Relaxed crystal structures

K2MoO2S2 (C2/c), relaxed in r2SCAN+rVV10:
{"group": "C2/c", "cell": {"a": 10.944, "b": 7.052, "c": 9.471, "beta": 120.7}, "sites": [["K", "8f", 0.207, 0.054, 0.3344], ["Mo", "4e", 0, 0.5733, 0.25], ["O", "8f", 0.1535, 0.4344, 0.3294], ["S", "8f", 0.0168, 0.2398, 0.9475]]}

Pb5O4S (P4/nmm), relaxed in r2SCAN+rVV10:
{"group": "P4/nmm", "origin": 2, "cell": {"a": 4.012, "c": 26.665}, "sites": [["Pb", "2c", 0.25, 0.25, 0.1367], ["Pb", "2c", 0.25, 0.25, 0.3223], ["Pb", "2c", 0.25, 0.25, 0.9511], ["Pb", "2c", 0.25, 0.25, 0.7658], ["Pb", "2c", 0.25, 0.25, 0.5606], ["O", "4f", 0.75, 0.25, 0.0928], ["O", "4f", 0.75, 0.25, 0.2782], ["S", "2c", 0.25, 0.25, 0.4605]]}

Pb5O4S (Pmmn), relaxed in r2SCAN+rVV10:
{"group": "Pmmn", "origin": 2, "cell": {"a": 4, "b": 4.068, "c": 26.388}, "sites": [["Pb", "2a", 0.25, 0.25, 0.0487], ["Pb", "2a", 0.25, 0.25, 0.2344], ["Pb", "2a", 0.25, 0.25, 0.6773], ["Pb", "2a", 0.25, 0.25, 0.8632], ["Pb", "2b", 0.25, 0.75, 0.5579], ["O", "2b", 0.25, 0.75, 0.0921], ["O", "2b", 0.25, 0.75, 0.2779], ["O", "2b", 0.25, 0.75, 0.7208], ["O", "2b", 0.25, 0.75, 0.9066], ["S", "2b", 0.25, 0.75, 0.4554]]}

Pb5O4S (P21/m), relaxed in r2SCAN+rVV10:
{"group": "P2_1/m", "cell": {"a": 22.33, "b": 3.86, "c": 4.897, "beta": 93.3}, "sites": [["Pb", "2e", 0.5788, 0.25, 0.1498], ["Pb", "2e", 0.6787, 0.75, 0.666], ["Pb", "2e", 0.7679, 0.25, 0.1749], ["Pb", "2e", 0.8618, 0.75, 0.7221], ["Pb", "2e", 0.9536, 0.25, 0.2274], ["O", "2e", 0.6759, 0.25, 0.9234], ["O", "2e", 0.7693, 0.75, 0.9218], ["O", "2e", 0.8612, 0.25, 0.9766], ["O", "2e", 0.9539, 0.75, 0.9733], ["S", "2e", 0.5532, 0.75, 0.7829]]}

Pb5O4S (P21/m), relaxed in r2SCAN+rVV10:
{"group": "P2_1/m", "cell": {"a": 16.805, "b": 3.918, "c": 6.496, "beta": 95.33}, "sites": [["Pb", "2e", 0.6169, 0.25, 0.9222], ["Pb", "2e", 0.6262, 0.75, 0.428], ["Pb", "2e", 0.8093, 0.25, 0.5863], ["Pb", "2e", 0.8153, 0.75, 0.1073], ["Pb", "2e", 0.9977, 0.25, 0.2396], ["O", "2e", 0.6701, 0.25, 0.6106], ["O", "2e", 0.7667, 0.75, 0.4277], ["O", "2e", 0.8609, 0.25, 0.2637], ["O", "2e", 0.9521, 0.75, 0.0824], ["S", "2e", 0.5245, 0.75, 0.7626]]}

Ba5O2S3 (I4/mmm), relaxed in r2SCAN+rVV10:
{"group": "I4/mmm", "cell": {"a": 4.562, "c": 29.975}, "sites": [["Ba", "2a", 0, 0, 0], ["Ba", "4e", 0, 0, 0.3939], ["Ba", "4e", 0, 0, 0.2152], ["O", "4d", 0, 0.5, 0.25], ["S", "2b", 0, 0, 0.5], ["S", "4e", 0, 0, 0.1036]]}
